Relaxed structures from a DFT study of the etch step *WCl3 + *Cl → WCl4(g) (the W is an adatom, and takes Cl from the terrace) on W(110) with 5.3 Cl per nm² on its terrace

They can include metastable forms and reference structures, such as a clean host or a free molecule. Learned potentials proposed many of the starting structures, and made any amorphous part.

A slab (Cl9W65), relaxed in r2SCAN+rVV10 with the first 32 atoms held:
74
Lattice="10.9511 0 0 -3.6504 10.3248 0 0 0 22.5" pbc="T T F"
W 0.913 1.291 6
W 3.65 1.291 6
W 6.388 1.291 6
W 9.126 1.291 6
W 0 3.872 6
W 2.738 3.872 6
W 5.475 3.872 6
W 8.213 3.872 6
W -0.913 6.453 6
W 1.825 6.453 6
W 4.563 6.453 6
W 7.301 6.453 6
W -1.825 9.034 6
W 0.913 9.034 6
W 3.65 9.034 6
W 6.388 9.034 6
W 0 0 8.235
W 2.738 0 8.235
W 5.476 0 8.235
W 8.213 0 8.235
W -0.913 2.581 8.235
W 1.825 2.581 8.235
W 4.563 2.581 8.235
W 7.301 2.581 8.235
W -1.825 5.162 8.235
W 0.913 5.162 8.235
W 3.65 5.162 8.235
W 6.388 5.162 8.235
W -2.738 7.744 8.235
W 0 7.744 8.235
W 2.738 7.744 8.235
W 5.475 7.744 8.235
W 4.578 6.477 10.438
W 6.4 9.022 10.443
W 0.909 1.271 10.458
W 3.651 1.282 10.482
W 6.384 1.296 10.476
W 9.12 1.291 10.474
W -0.003 3.867 10.479
W 2.732 3.865 10.473
W 5.479 3.876 10.48
W 8.217 3.875 10.47
W -0.897 6.439 10.505
W 1.82 6.448 10.477
W 7.308 6.455 10.488
W -1.817 9.023 10.487
W 0.925 9.023 10.485
W 3.648 9.041 10.484
W 2.755 0.004 12.62
W 10.021 2.606 12.619
W 3.673 5.18 12.637
W 6.345 5.18 12.626
W 8.127 7.822 12.633
W -3.606 10.319 12.645
W 4.633 10.303 12.575
W 5.469 0.014 12.691
W 1.826 2.543 12.699
W 4.486 2.601 12.737
W 7.301 2.592 12.681
W -1.788 5.088 12.688
W 0.104 7.718 12.693
W 2.754 7.74 12.666
W 5.501 7.705 12.675
W 0.966 5.105 12.756
Cl -1.607 6.942 14.516
Cl 7.154 0.824 14.551
Cl 0.081 1.583 14.621
Cl 7.473 4.301 14.616
Cl 0.309 9.534 14.622
W 2.914 4.041 14.723
Cl 4.137 7.932 14.741
Cl 4.636 2.484 15.194
Cl 0.836 5.078 15.226
Cl 3.573 4.966 16.777

A slab (Cl9W65), relaxed in r2SCAN+rVV10 with the first 32 atoms held:
74
Lattice="10.9511 0 0 -3.6504 10.3248 0 0 0 22.5" pbc="T T F"
W 0.913 1.291 6
W 3.65 1.291 6
W 6.388 1.291 6
W 9.126 1.291 6
W 0 3.872 6
W 2.738 3.872 6
W 5.475 3.872 6
W 8.213 3.872 6
W -0.913 6.453 6
W 1.825 6.453 6
W 4.563 6.453 6
W 7.301 6.453 6
W -1.825 9.034 6
W 0.913 9.034 6
W 3.65 9.034 6
W 6.388 9.034 6
W 0 0 8.235
W 2.738 0 8.235
W 5.476 0 8.235
W 8.213 0 8.235
W -0.913 2.581 8.235
W 1.825 2.581 8.235
W 4.563 2.581 8.235
W 7.301 2.581 8.235
W -1.825 5.162 8.235
W 0.913 5.162 8.235
W 3.65 5.162 8.235
W 6.388 5.162 8.235
W -2.738 7.744 8.235
W 0 7.744 8.235
W 2.738 7.744 8.235
W 5.475 7.744 8.235
W 4.571 6.477 10.44
W 0.897 1.279 10.451
W 3.649 1.281 10.482
W 6.376 1.299 10.484
W 9.127 1.29 10.482
W -0.003 3.876 10.46
W 2.732 3.873 10.474
W 5.48 3.878 10.484
W 8.221 3.878 10.473
W -0.894 6.438 10.456
W 1.822 6.449 10.462
W 7.293 6.46 10.485
W -1.835 9.039 10.485
W 0.91 9.023 10.475
W 3.65 9.034 10.483
W 6.403 9.025 10.495
W 2.711 0.034 12.627
W 1.814 2.574 12.647
W 10.035 2.567 12.638
W 9.133 5.124 12.639
W 3.659 5.184 12.648
W 6.349 5.177 12.63
W -2.691 7.711 12.589
W 0.038 7.745 12.634
W 2.75 7.754 12.645
W 4.581 10.313 12.556
W 5.457 0.009 12.711
W 4.471 2.625 12.747
W 7.285 2.594 12.708
W 0.907 5.145 12.732
W 0.033 0.036 12.772
W 5.459 7.708 12.77
Cl 7.087 0.812 14.551
Cl 7.608 4.403 14.608
Cl 7.16 8.498 14.601
Cl 0.21 9.411 14.604
W 2.779 3.998 14.704
Cl -0.506 1.501 14.811
Cl 3.914 7.82 14.8
Cl 4.562 2.499 15.19
Cl 0.736 5.191 15.166
Cl 3.261 4.724 16.898

A slab (Cl9W65), relaxed in r2SCAN+rVV10 with the first 32 atoms held:
74
Lattice="10.9511 0 0 -3.6504 10.3248 0 0 0 22.5" pbc="T T F"
W 0.913 1.291 6
W 3.65 1.291 6
W 6.388 1.291 6
W 9.126 1.291 6
W 0 3.872 6
W 2.738 3.872 6
W 5.475 3.872 6
W 8.213 3.872 6
W -0.913 6.453 6
W 1.825 6.453 6
W 4.563 6.453 6
W 7.301 6.453 6
W -1.825 9.034 6
W 0.913 9.034 6
W 3.65 9.034 6
W 6.388 9.034 6
W 0 0 8.235
W 2.738 0 8.235
W 5.476 0 8.235
W 8.213 0 8.235
W -0.913 2.581 8.235
W 1.825 2.581 8.235
W 4.563 2.581 8.235
W 7.301 2.581 8.235
W -1.825 5.162 8.235
W 0.913 5.162 8.235
W 3.65 5.162 8.235
W 6.388 5.162 8.235
W -2.738 7.744 8.235
W 0 7.744 8.235
W 2.738 7.744 8.235
W 5.475 7.744 8.235
W 0.901 1.284 10.445
W 4.566 6.461 10.402
W 3.649 1.286 10.473
W 6.379 1.294 10.499
W 9.124 1.286 10.478
W -0.003 3.874 10.475
W 2.739 3.863 10.473
W 5.476 3.871 10.494
W 8.214 3.876 10.467
W -0.911 6.45 10.509
W 1.827 6.455 10.493
W 7.318 6.454 10.497
W -1.829 9.03 10.488
W 0.92 9.034 10.475
W 3.642 9.04 10.482
W 6.394 9.026 10.462
W 2.76 0.011 12.593
W 10.006 2.62 12.602
W 6.352 5.184 12.626
W 2.789 7.711 12.638
W 5.443 7.724 12.605
W 4.583 10.32 12.596
W 0.052 0.036 12.7
W 5.41 0.005 12.702
W 1.827 2.545 12.698
W 7.32 2.595 12.687
W -1.787 5.109 12.706
W 0.959 5.08 12.735
W 3.691 5.214 12.654
W -2.747 7.804 12.678
W 0.001 7.762 12.691
W 4.467 2.57 12.763
Cl 7.213 0.843 14.621
Cl 0.093 1.698 14.62
Cl 7.451 4.323 14.627
Cl -1.51 6.922 14.592
Cl 1.59 8.506 14.611
Cl 6.66 8.695 14.555
W 2.939 4.083 14.721
Cl 4.612 2.471 15.227
Cl 0.834 5.05 15.218
Cl 3.625 5.082 16.727

A slab (Cl9W65), relaxed in r2SCAN+rVV10 with the first 32 atoms held:
74
Lattice="10.9511 0 0 -3.6504 10.3248 0 0 0 25" pbc="T T F"
W 0.913 1.291 6
W 3.65 1.291 6
W 6.388 1.291 6
W 9.126 1.291 6
W 0 3.872 6
W 2.738 3.872 6
W 5.475 3.872 6
W 8.213 3.872 6
W -0.913 6.453 6
W 1.825 6.453 6
W 4.563 6.453 6
W 7.301 6.453 6
W -1.825 9.034 6
W 0.913 9.034 6
W 3.65 9.034 6
W 6.388 9.034 6
W 0 0 8.235
W 2.738 0 8.235
W 5.476 0 8.235
W 8.213 0 8.235
W -0.913 2.581 8.235
W 1.825 2.581 8.235
W 4.563 2.581 8.235
W 7.301 2.581 8.235
W -1.825 5.162 8.235
W 0.913 5.162 8.235
W 3.65 5.162 8.235
W 6.388 5.162 8.235
W -2.738 7.744 8.235
W 0 7.744 8.235
W 2.738 7.744 8.235
W 5.475 7.744 8.235
W 4.579 6.477 10.438
W 6.401 9.022 10.443
W 0.909 1.271 10.458
W 3.651 1.282 10.482
W 6.384 1.296 10.477
W 9.12 1.291 10.475
W -0.004 3.868 10.479
W 2.732 3.865 10.474
W 5.479 3.877 10.48
W 8.218 3.875 10.47
W -0.897 6.439 10.506
W 1.82 6.449 10.477
W 7.308 6.456 10.488
W -1.818 9.024 10.487
W 0.925 9.022 10.484
W 3.648 9.04 10.484
W 2.753 0.006 12.62
W 10.022 2.604 12.62
W 3.673 5.18 12.638
W 6.346 5.179 12.626
W 8.125 7.821 12.633
W -3.606 10.319 12.646
W 4.632 10.303 12.573
W 5.468 0.013 12.691
W 1.826 2.545 12.696
W 4.486 2.602 12.737
W 7.302 2.593 12.681
W -1.789 5.086 12.688
W 0.104 7.719 12.692
W 2.755 7.741 12.667
W 5.501 7.703 12.675
W 0.967 5.104 12.756
Cl 7.155 0.822 14.55
Cl -1.606 6.942 14.514
Cl 0.052 1.571 14.633
Cl 7.473 4.3 14.617
Cl 0.307 9.534 14.622
W 2.912 4.036 14.723
Cl 4.134 7.923 14.743
Cl 4.635 2.48 15.193
Cl 0.836 5.078 15.226
Cl 3.564 4.952 16.784

A slab (Cl5W64), relaxed in r2SCAN+rVV10 with the first 32 atoms held:
69
Lattice="10.9511 0 0 -3.6504 10.3248 0 0 0 25" pbc="T T F"
W 0.913 1.291 6
W 3.65 1.291 6
W 6.388 1.291 6
W 9.126 1.291 6
W 0 3.872 6
W 2.738 3.872 6
W 5.475 3.872 6
W 8.213 3.872 6
W -0.913 6.453 6
W 1.825 6.453 6
W 4.563 6.453 6
W 7.301 6.453 6
W -1.825 9.034 6
W 0.913 9.034 6
W 3.65 9.034 6
W 6.388 9.034 6
W 0 0 8.235
W 2.738 0 8.235
W 5.476 0 8.235
W 8.213 0 8.235
W -0.913 2.581 8.235
W 1.825 2.581 8.235
W 4.563 2.581 8.235
W 7.301 2.581 8.235
W -1.825 5.162 8.235
W 0.913 5.162 8.235
W 3.65 5.162 8.235
W 6.388 5.162 8.235
W -2.738 7.744 8.235
W 0 7.744 8.235
W 2.738 7.744 8.235
W 5.475 7.744 8.235
W 0.919 1.285 10.459
W 3.658 1.283 10.485
W 6.4 1.283 10.464
W 9.12 1.295 10.478
W -0.007 3.87 10.478
W 2.738 3.875 10.462
W 5.487 3.867 10.473
W 8.216 3.874 10.484
W -0.912 6.45 10.497
W 1.808 6.452 10.468
W 4.563 6.463 10.472
W 7.3 6.456 10.501
W -1.81 9.026 10.501
W 0.921 9.028 10.494
W 3.651 9.035 10.492
W 6.397 9.029 10.455
W 0.018 0 12.622
W -0.847 2.571 12.619
W 1.834 2.571 12.639
W 4.533 2.598 12.604
W 0.939 5.132 12.624
W 3.656 5.122 12.61
W 6.309 5.159 12.636
W 8.132 7.799 12.648
W 4.649 10.32 12.612
W 5.482 0.028 12.688
W 2.712 0.057 12.663
W 7.292 2.577 12.691
W -1.777 5.091 12.696
W 0.088 7.707 12.706
W 2.738 7.701 12.669
W 5.499 7.712 12.709
Cl 7.093 0.805 14.59
Cl 7.49 4.284 14.605
Cl -1.554 6.914 14.55
Cl 0.308 9.561 14.614
Cl 4.053 7.685 14.78

A slab (Cl5W64), relaxed in r2SCAN+rVV10 with the first 32 atoms held:
69
Lattice="10.9511 0 0 -3.6504 10.3248 0 0 0 25" pbc="T T F"
W 0.913 1.291 6
W 3.65 1.291 6
W 6.388 1.291 6
W 9.126 1.291 6
W 0 3.872 6
W 2.738 3.872 6
W 5.475 3.872 6
W 8.213 3.872 6
W -0.913 6.453 6
W 1.825 6.453 6
W 4.563 6.453 6
W 7.301 6.453 6
W -1.825 9.034 6
W 0.913 9.034 6
W 3.65 9.034 6
W 6.388 9.034 6
W 0 0 8.235
W 2.738 0 8.235
W 5.476 0 8.235
W 8.213 0 8.235
W -0.913 2.581 8.235
W 1.825 2.581 8.235
W 4.563 2.581 8.235
W 7.301 2.581 8.235
W -1.825 5.162 8.235
W 0.913 5.162 8.235
W 3.65 5.162 8.235
W 6.388 5.162 8.235
W -2.738 7.744 8.235
W 0 7.744 8.235
W 2.738 7.744 8.235
W 5.475 7.744 8.235
W 0.915 1.296 10.482
W 3.649 1.285 10.472
W 6.396 1.279 10.492
W 9.134 1.285 10.484
W 0.012 3.883 10.465
W 2.742 3.878 10.476
W 5.477 3.868 10.485
W 8.204 3.871 10.47
W 1.822 6.446 10.473
W 4.563 6.442 10.478
W 7.312 6.449 10.46
W -0.907 6.455 10.483
W -1.824 9.044 10.477
W 0.913 9.043 10.476
W 3.646 9.028 10.482
W 6.371 9.033 10.47
W 1.765 2.582 12.647
W 4.611 2.561 12.648
W 7.3 2.599 12.641
W 10.019 2.589 12.622
W 2.787 7.726 12.641
W 5.527 7.739 12.61
W -0.044 7.758 12.645
W 8.17 7.752 12.621
W 5.413 0.058 12.654
W 0.966 5.103 12.66
W 3.598 5.227 12.657
W 6.444 5.163 12.679
W 9.096 5.176 12.651
W -3.632 10.277 12.672
W -0.861 10.267 12.674
W 4.619 10.304 12.743
Cl 1.496 0.87 14.576
Cl 8.606 1.792 14.597
Cl 4.877 4.301 14.553
Cl -0.33 6.036 14.551
Cl 2.989 9.397 14.557

A slab (Cl5W64), relaxed in r2SCAN+rVV10 with the first 32 atoms held:
69
Lattice="10.9511 0 0 -3.6504 10.3248 0 0 0 25" pbc="T T F"
W 0.913 1.291 6
W 3.65 1.291 6
W 6.388 1.291 6
W 9.126 1.291 6
W 0 3.872 6
W 2.738 3.872 6
W 5.475 3.872 6
W 8.213 3.872 6
W -0.913 6.453 6
W 1.825 6.453 6
W 4.563 6.453 6
W 7.301 6.453 6
W -1.825 9.034 6
W 0.913 9.034 6
W 3.65 9.034 6
W 6.388 9.034 6
W 0 0 8.235
W 2.738 0 8.235
W 5.476 0 8.235
W 8.213 0 8.235
W -0.913 2.581 8.235
W 1.825 2.581 8.235
W 4.563 2.581 8.235
W 7.301 2.581 8.235
W -1.825 5.162 8.235
W 0.913 5.162 8.235
W 3.65 5.162 8.235
W 6.388 5.162 8.235
W -2.738 7.744 8.235
W 0 7.744 8.235
W 2.738 7.744 8.235
W 5.475 7.744 8.235
W -1.812 9.025 10.446
W 0.913 1.29 10.489
W 3.652 1.279 10.474
W 6.385 1.286 10.478
W 9.129 1.289 10.472
W 0.004 3.869 10.458
W 2.743 3.863 10.496
W 5.482 3.867 10.493
W 8.216 3.876 10.478
W -0.905 6.455 10.482
W 1.826 6.452 10.477
W 4.573 6.451 10.496
W 7.313 6.456 10.474
W 0.914 9.026 10.482
W 3.654 9.031 10.458
W 6.389 9.034 10.489
W 5.546 0.004 12.61
W 1.782 2.628 12.638
W 7.304 2.579 12.616
W 9.146 5.095 12.61
W 3.629 5.178 12.636
W 5.418 7.769 12.638
W -3.591 10.283 12.61
W 8.21 0.013 12.674
W 4.602 2.532 12.726
W 10.025 2.58 12.674
W 0.951 5.126 12.665
W 6.448 5.142 12.726
W -2.705 7.723 12.651
W 2.785 7.72 12.665
W -0.065 7.79 12.658
W -0.883 10.3 12.651
Cl 9.781 0.827 14.583
Cl 2.934 1.619 14.586
Cl 4.851 4.314 14.591
Cl 1.201 6.894 14.571
Cl 6.752 7.019 14.586

A slab (Cl9W65), relaxed in r2SCAN+rVV10 with the first 32 atoms held:
74
Lattice="10.9511 0 0 -3.6504 10.3248 0 0 0 25" pbc="T T F"
W 0.913 1.291 6
W 3.65 1.291 6
W 6.388 1.291 6
W 9.126 1.291 6
W 0 3.872 6
W 2.738 3.872 6
W 5.475 3.872 6
W 8.213 3.872 6
W -0.913 6.453 6
W 1.825 6.453 6
W 4.563 6.453 6
W 7.301 6.453 6
W -1.825 9.034 6
W 0.913 9.034 6
W 3.65 9.034 6
W 6.388 9.034 6
W 0 0 8.235
W 2.738 0 8.235
W 5.476 0 8.235
W 8.213 0 8.235
W -0.913 2.581 8.235
W 1.825 2.581 8.235
W 4.563 2.581 8.235
W 7.301 2.581 8.235
W -1.825 5.162 8.235
W 0.913 5.162 8.235
W 3.65 5.162 8.235
W 6.388 5.162 8.235
W -2.738 7.744 8.235
W 0 7.744 8.235
W 2.738 7.744 8.235
W 5.475 7.744 8.235
W 4.567 6.48 10.444
W 0.9 1.284 10.46
W 3.628 1.308 10.483
W 6.376 1.291 10.483
W 9.115 1.295 10.495
W 0.009 3.856 10.495
W 2.732 3.868 10.477
W 5.458 3.874 10.467
W 8.215 3.865 10.476
W 1.84 6.444 10.484
W -0.902 6.461 10.47
W 7.312 6.451 10.453
W -1.808 9.031 10.466
W 0.924 9.031 10.497
W 3.637 9.037 10.48
W 6.388 9.035 10.467
W 5.422 0.064 12.615
W 7.249 2.672 12.634
W -1.805 5.12 12.604
W 3.678 5.221 12.646
W 6.396 5.215 12.602
W 0.056 7.677 12.621
W 5.488 7.786 12.561
W 7.308 10.28 12.555
W 1.796 2.526 12.734
W 10.02 2.533 12.715
W 4.585 2.615 12.737
W 0.895 5.138 12.718
W -2.722 7.716 12.717
W 2.739 7.747 12.745
W -0.937 10.288 12.657
W 4.547 10.311 12.726
Cl 9.807 0.615 14.616
Cl 8.657 3.599 14.584
Cl 6.669 6.873 14.582
Cl -1.114 8.572 14.609
Cl 2.886 9.602 14.639
W 2.734 3.977 14.738
Cl 3.539 6.305 14.968
Cl 1.765 1.849 15.237
Cl 4.774 2.852 15.285
Cl 0.698 5.103 15.268

A slab (Cl9W65), relaxed in r2SCAN+rVV10 with the first 32 atoms held:
74
Lattice="10.9511 0 0 -3.6504 10.3248 0 0 0 25" pbc="T T F"
W 0.913 1.291 6
W 3.65 1.291 6
W 6.388 1.291 6
W 9.126 1.291 6
W 0 3.872 6
W 2.738 3.872 6
W 5.475 3.872 6
W 8.213 3.872 6
W -0.913 6.453 6
W 1.825 6.453 6
W 4.563 6.453 6
W 7.301 6.453 6
W -1.825 9.034 6
W 0.913 9.034 6
W 3.65 9.034 6
W 6.388 9.034 6
W 0 0 8.235
W 2.738 0 8.235
W 5.476 0 8.235
W 8.213 0 8.235
W -0.913 2.581 8.235
W 1.825 2.581 8.235
W 4.563 2.581 8.235
W 7.301 2.581 8.235
W -1.825 5.162 8.235
W 0.913 5.162 8.235
W 3.65 5.162 8.235
W 6.388 5.162 8.235
W -2.738 7.744 8.235
W 0 7.744 8.235
W 2.738 7.744 8.235
W 5.475 7.744 8.235
W 3.627 1.277 10.442
W 7.312 6.458 10.441
W 0.902 1.3 10.489
W 6.386 1.305 10.47
W 9.126 1.299 10.488
W 0.008 3.866 10.495
W 2.751 3.861 10.483
W 5.476 3.874 10.473
W 8.186 3.886 10.482
W -0.914 6.445 10.475
W 1.82 6.445 10.476
W 4.583 6.445 10.489
W -1.83 9.031 10.478
W 0.921 9.023 10.452
W 3.653 9.043 10.473
W 6.39 9.045 10.48
W 4.521 2.535 12.646
W 9.96 2.62 12.612
W 0.992 5.136 12.623
W -1.801 5.207 12.646
W 2.782 7.743 12.622
W 5.504 7.739 12.609
W -2.746 7.779 12.608
W -0.935 10.312 12.55
W 1.793 10.296 12.6
W 1.826 2.581 12.741
W 7.279 2.553 12.742
W 3.663 5.173 12.716
W 6.441 5.212 12.729
W 0.056 7.744 12.713
W 4.486 10.316 12.65
W -3.642 10.322 12.766
Cl 0.141 1.868 14.624
Cl -0.271 5.953 14.597
Cl 4.241 8.644 14.582
Cl 0.323 9.489 14.566
W 5.373 3.857 14.738
Cl 7.759 8.853 14.804
Cl 3.487 2.287 14.98
Cl 6.97 5.564 15.232
Cl 7.148 2.349 15.285
Cl 3.607 5.378 15.252

A slab (Cl9W65), relaxed in r2SCAN+rVV10 with the first 32 atoms held:
74
Lattice="10.9511 0 0 -3.6504 10.3248 0 0 0 25" pbc="T T F"
W 0.913 1.291 6
W 3.65 1.291 6
W 6.388 1.291 6
W 9.126 1.291 6
W 0 3.872 6
W 2.738 3.872 6
W 5.475 3.872 6
W 8.213 3.872 6
W -0.913 6.453 6
W 1.825 6.453 6
W 4.563 6.453 6
W 7.301 6.453 6
W -1.825 9.034 6
W 0.913 9.034 6
W 3.65 9.034 6
W 6.388 9.034 6
W 0 0 8.235
W 2.738 0 8.235
W 5.476 0 8.235
W 8.213 0 8.235
W -0.913 2.581 8.235
W 1.825 2.581 8.235
W 4.563 2.581 8.235
W 7.301 2.581 8.235
W -1.825 5.162 8.235
W 0.913 5.162 8.235
W 3.65 5.162 8.235
W 6.388 5.162 8.235
W -2.738 7.744 8.235
W 0 7.744 8.235
W 2.738 7.744 8.235
W 5.475 7.744 8.235
W 2.733 3.865 10.426
W 6.393 9.041 10.426
W 0.914 1.29 10.461
W 3.649 1.282 10.487
W 6.386 1.29 10.478
W 9.123 1.297 10.474
W -0.007 3.872 10.474
W 5.453 3.889 10.482
W 8.212 3.873 10.505
W 1.852 6.437 10.478
W -0.913 6.455 10.478
W 4.564 6.452 10.493
W 7.277 6.469 10.482
W -1.817 9.038 10.487
W 0.91 9.036 10.506
W 3.674 9.014 10.478
W 0.013 0.033 12.541
W 1.798 2.558 12.541
W 8.238 0.048 12.628
W 4.544 2.531 12.634
W 7.224 2.623 12.612
W 0.876 5.123 12.629
W 9.06 5.221 12.612
W 0.071 7.689 12.607
W -2.697 7.778 12.635
W 1.901 10.276 12.606
W 3.58 5.061 12.715
W 6.363 5.18 12.75
W 2.763 7.726 12.749
W 5.548 7.843 12.714
W 10.027 2.59 12.814
W 2.723 0.01 12.902
Cl 4.452 0.881 14.624
Cl 1.122 1.143 14.603
Cl 8.391 1.694 14.611
Cl -0.626 4.43 14.611
Cl -1.172 8.415 14.624
W 4.564 6.453 14.754
Cl 3.212 4.531 15.242
Cl 5.928 8.368 15.242
Cl 6.474 5.102 15.269
Cl 2.656 7.804 15.268
